CaMg3Nb2N6 (P1)

This crystal was modelled from Ca2NbN3 (C2/c; itself a constructed crystal) by replacing 75% of the Ca by Mg in an ordered pattern.

The geometry is from r2SCAN (VASP, 520 eV cutoff). Single-point runs followed with the hybrid HSE06 (VASP). Values from PBEsol (VASP) follow a separate relaxation.

Computing times, on virtual CPUs of a shared Intel Xeon server
Method | k-points | One run
r2SCAN (VASP) | 4×4×5 | 3.8 min on 2 CPUs
PBEsol (VASP) | 4×4×5 | 3.5 min on 1 CPU
TPSS (VASP) | 4×4×5 | 4.1 min on 2 CPUs
MS1 (VASP) | 4×4×5 | 4.8 min on 2 CPUs
DD-r2SCANH (VASP) | 3×3×3 | 3.3 min on 16 CPUs
HSE06 (VASP) | 3×3×3 | 5 min on 16 CPUs
One run is the wall time to compute the 12-atom cell from scratch, at fixed geometry with those k-points, plus any analysis of its bands, orbitals and charges, which differs between methods. One run of DD-r2SCANH (VASP) leaves out the run for its permittivity. Semilocal runs correct the energies, forces and stresses of HSE06 (VASP) for a coarse k-mesh, and a single run's time leaves them out.

The HSE06 k-mesh is coarse, which can put its gap about 0.05 eV off.

Property | Method and value
Band gap (eV) | r2SCAN gives 1.64, HSE06 gives 2.28, PBEsol gives 1.25
Formation energy (eV/atom) | r2SCAN gives −1.296, PBEsol gives −1.172
Volume per atom (Å³) | r2SCAN gives 13.07, PBEsol gives 12.93
Mean static permittivity | PBEsol gives 36.2
Bulk modulus (GPa) | r2SCAN gives 143, PBEsol gives 143

In r2SCAN the gap is indirect; the valence edge is mainly N p; the conduction edge is mainly Nb d.

At 0 K, PBEsol finds no imaginary vibration at the zone centre. Its r2SCAN energy of mixing from Ca2NbN3 and Mg2NbN3 in the C2/c structure is +38 meV/atom.

data_CaMg3Nb2N6
_symmetry_space_group_name_H-M 'P1'
_symmetry_Int_Tables_number 1
_cell_length_a 5.763
_cell_length_b 5.79
_cell_length_c 5.856
_cell_angle_alpha 66.23
_cell_angle_beta 65.36
_cell_angle_gamma 67.17
loop_
_atom_site_label
_atom_site_fract_x
_atom_site_fract_y
_atom_site_fract_z
N1 0.8732 0.279 0.0949
N2 0.1034 0.7475 0.89
N3 0.7261 0.4212 0.5838
N4 0.271 0.5526 0.4365
N5 0.4159 0.0693 0.2836
N6 0.6048 0.916 0.705
Mg1 0.0806 0.4221 0.2509
Mg2 0.9188 0.5812 0.7518
Mg3 0.7577 0.0836 0.9124
Ca1 0.2419 0.927 0.0871
Nb1 0.5868 0.2536 0.4137
Nb2 0.4198 0.7468 0.5904